Relaxed structures: P-6m2 MoP(10-10) on Cmcm TiSi2(010)

5 cells of MoP(10-10) on 4 of TiSi2(010), with [1-21-6] along [100]; the film is strained by −0.5% and −1.7% in the plane and +0.7% along its normal. The learned potential PET-MAD placed the film on the substrate, for up to three pairs of terminations. DFT then relaxed up to 6 Å on each side of the interface, with the rest of the substrate held and the rest of the film rigid, and the same atoms of each slab alone.

The interface (25 Mo, 25 P, 32 Si and 16 Ti atoms), relaxed in r2SCAN+rVV10:
98
Lattice="7.0448 0 0 0 7.1268 0 0 0 40.32" pbc="T T F"
Si 3.518 0.892 7.444
Si 7.04 0.892 7.444
Si 3.518 4.456 7.444
Si 7.04 4.456 7.444
Si 1.759 2.679 7.46
Si 5.282 2.679 7.46
Si 1.759 6.242 7.46
Si 5.282 6.242 7.46
Ti 1.759 0.892 9.475
Ti 5.281 0.892 9.475
Ti 1.759 4.455 9.475
Ti 5.281 4.455 9.475
Si 3.52 2.674 9.961
Si 7.042 2.674 9.961
Si 3.52 6.238 9.961
Si 7.042 6.238 9.961
Si 0 0.89 11.579
Si 3.522 0.89 11.579
Si 0 4.454 11.579
Si 3.522 4.454 11.579
Ti 1.761 2.673 12.198
Ti 5.284 2.673 12.198
Ti 1.761 6.236 12.198
Ti 5.284 6.236 12.198
Si 1.758 0.89 14.16
Si 5.285 0.886 14.162
Si 0 2.668 14.177
Si 3.522 2.672 14.175
Si 1.757 4.446 14.163
Si 5.284 4.454 14.162
Si 3.524 6.235 14.182
Si 7.043 6.235 14.181
Ti 3.514 0.875 16.155
Ti 7.037 0.879 16.163
Ti 0.001 4.462 16.161
Ti 3.526 4.464 16.16
Si 1.72 2.666 16.738
Si 5.293 2.657 16.718
Si 1.762 6.238 16.759
Si 5.294 6.235 16.819
Si 1.74 4.478 18.336
Si 1.776 0.865 18.359
Si 5.246 0.909 18.373
Si 5.328 4.406 18.363
Ti 3.475 2.712 18.701
Ti 0.047 2.629 18.956
Ti 3.572 6.194 18.958
Ti 7.008 6.236 18.989
P 0.906 4.017 20.83
P 5.199 5.407 20.837
P 6.605 1.08 20.86
P 2.304 6.83 20.909
P 3.836 2.503 20.998
Mo 4.459 0.35 21.949
Mo 1.646 1.864 21.921
Mo 5.929 3.242 21.941
Mo 3.084 4.691 21.87
Mo 0.23 6.099 21.924
P 4.468 3.965 23.746
P 1.667 5.371 23.746
P 3.064 1.109 23.764
P 0.258 2.529 23.763
P 5.879 6.808 23.778
Mo 0.956 0.394 24.707
Mo 5.182 1.823 24.709
Mo 2.365 3.244 24.713
Mo 6.586 4.665 24.712
Mo 3.766 6.093 24.708
P 6.589 1.106 26.571
P 3.771 2.531 26.571
P 0.953 3.957 26.571
P 5.18 5.382 26.571
P 2.362 6.807 26.571
Mo 4.475 0.393 27.518
Mo 1.657 1.819 27.518
Mo 5.884 3.244 27.518
Mo 3.066 4.669 27.518
Mo 0.248 6.095 27.518
P 3.064 1.106 29.387
P 0.246 2.531 29.387
P 4.473 3.957 29.387
P 1.655 5.382 29.387
P 5.882 6.807 29.387
Mo 0.951 0.392 30.329
Mo 5.178 1.817 30.329
Mo 2.36 3.243 30.329
Mo 6.587 4.668 30.329
Mo 3.769 6.093 30.329
P 6.586 1.103 32.233
P 3.768 2.529 32.233
P 0.951 3.954 32.233
P 5.177 5.379 32.233
P 2.359 6.805 32.233
Mo 4.473 0.39 32.968
Mo 1.655 1.816 32.968
Mo 5.882 3.241 32.968
Mo 3.064 4.667 32.968
Mo 0.246 6.092 32.968

The strained slab of P-6m2 MoP(10-10) alone (25 Mo and 25 P atoms), relaxed in r2SCAN+rVV10:
50
Lattice="7.0448 0 0 0 7.1268 0 0 0 25.6" pbc="T T F"
P 6.578 1.078 6.742
P 3.761 2.503 6.742
P 0.943 3.928 6.742
P 5.17 5.354 6.742
P 2.352 6.779 6.742
Mo 4.466 0.365 7.787
Mo 1.647 1.79 7.787
Mo 5.874 3.215 7.787
Mo 3.057 4.641 7.787
Mo 0.239 6.066 7.787
P 3.056 1.077 9.605
P 0.238 2.503 9.605
P 4.465 3.928 9.605
P 1.647 5.353 9.605
P 5.874 6.779 9.605
Mo 0.943 0.364 10.555
Mo 5.17 1.79 10.555
Mo 2.352 3.215 10.555
Mo 6.579 4.641 10.555
Mo 3.761 6.066 10.555
P 6.579 1.077 12.415
P 3.761 2.503 12.415
P 0.943 3.928 12.415
P 5.17 5.354 12.415
P 2.352 6.779 12.415
Mo 4.465 0.365 13.362
Mo 1.647 1.79 13.362
Mo 5.874 3.216 13.362
Mo 3.056 4.641 13.362
Mo 0.238 6.066 13.362
P 3.054 1.078 15.231
P 0.236 2.503 15.231
P 4.463 3.928 15.231
P 1.645 5.354 15.231
P 5.872 6.779 15.231
Mo 0.941 0.364 16.172
Mo 5.167 1.789 16.172
Mo 2.349 3.214 16.172
Mo 6.576 4.64 16.172
Mo 3.758 6.065 16.172
P 6.576 1.075 18.076
P 3.758 2.5 18.076
P 0.94 3.926 18.076
P 5.167 5.351 18.076
P 2.349 6.776 18.076
Mo 4.463 0.362 18.811
Mo 1.645 1.787 18.811
Mo 5.872 3.213 18.811
Mo 3.054 4.638 18.811
Mo 0.236 6.064 18.811

The interface (25 Mo, 25 P, 32 Si and 16 Ti atoms), relaxed in r2SCAN+rVV10:
98
Lattice="7.0448 0 0 0 7.1268 0 0 0 40.32" pbc="T T F"
Si 1.762 0.889 7.321
Si 5.284 0.889 7.321
Si 1.762 4.452 7.321
Si 5.284 4.452 7.321
Ti 0 2.671 7.911
Ti 3.522 2.671 7.911
Ti 0 6.235 7.911
Ti 3.522 6.235 7.911
Si 0.002 0.893 9.863
Si 3.524 0.893 9.863
Si 1.763 2.675 9.885
Si 5.285 2.675 9.885
Si 0.002 4.457 9.863
Si 3.524 4.457 9.863
Si 1.763 6.238 9.885
Si 5.285 6.238 9.885
Ti 1.761 0.891 11.881
Ti 5.284 0.891 11.881
Ti 1.761 4.454 11.881
Ti 5.284 4.454 11.881
Si 0 2.673 12.453
Si 3.522 2.673 12.453
Si 0 6.236 12.453
Si 3.522 6.236 12.453
Si 0 0.891 14.029
Si 3.522 0.891 14.029
Si 0 4.454 14.029
Si 3.522 4.454 14.029
Ti 1.761 2.673 14.602
Ti 5.284 2.673 14.588
Ti 1.761 6.236 14.591
Ti 5.284 6.236 14.598
Si 1.778 0.891 16.6
Si 5.26 0.902 16.615
Si 7.033 2.649 16.633
Si 3.534 2.697 16.633
Si 5.307 4.444 16.615
Si 1.744 4.455 16.599
Si 3.522 6.221 16.603
Si 0 6.252 16.602
Ti 3.529 0.9 18.569
Ti 7.028 0.887 18.578
Ti 7.039 4.447 18.568
Ti 3.538 4.46 18.577
Si 1.762 6.237 18.991
Si 1.759 2.673 19.309
Si 5.283 6.237 19.251
Si 5.285 2.675 19.452
P 6.065 0.596 20.974
P 3.277 1.896 20.959
P 0.244 3.461 20.96
P 4.5 4.761 20.975
P 1.761 6.242 21.179
Mo 1.053 1.303 22.024
Mo 2.469 4.054 22.025
Mo 6.661 5.508 22.038
Mo 3.905 6.976 22.038
Mo 5.283 2.678 22.087
P 2.479 0.549 23.878
P 6.714 1.952 23.89
P 3.852 3.405 23.89
P 1.042 4.808 23.878
P 5.283 6.242 23.895
Mo 4.585 1.26 24.838
Mo 1.761 2.679 24.837
Mo 5.98 4.097 24.838
Mo 3.165 5.531 24.833
Mo 0.357 6.953 24.833
P 5.988 0.541 26.697
P 3.17 1.966 26.697
P 0.352 3.392 26.697
P 4.579 4.817 26.697
P 1.761 6.242 26.697
Mo 1.055 1.254 27.644
Mo 5.282 2.679 27.644
Mo 2.464 4.104 27.644
Mo 6.691 5.53 27.644
Mo 3.873 6.955 27.644
P 2.462 0.541 29.513
P 6.689 1.966 29.513
P 3.871 3.392 29.513
P 1.054 4.817 29.513
P 5.28 6.242 29.513
Mo 4.576 1.252 30.454
Mo 1.758 2.678 30.454
Mo 5.985 4.103 30.454
Mo 3.167 5.529 30.454
Mo 0.349 6.954 30.454
P 5.985 0.538 32.358
P 3.167 1.964 32.358
P 0.349 3.389 32.358
P 4.576 4.814 32.358
P 1.758 6.24 32.358
Mo 1.053 1.251 33.093
Mo 5.28 2.676 33.093
Mo 2.462 4.102 33.093
Mo 6.689 5.527 33.093
Mo 3.871 6.952 33.093
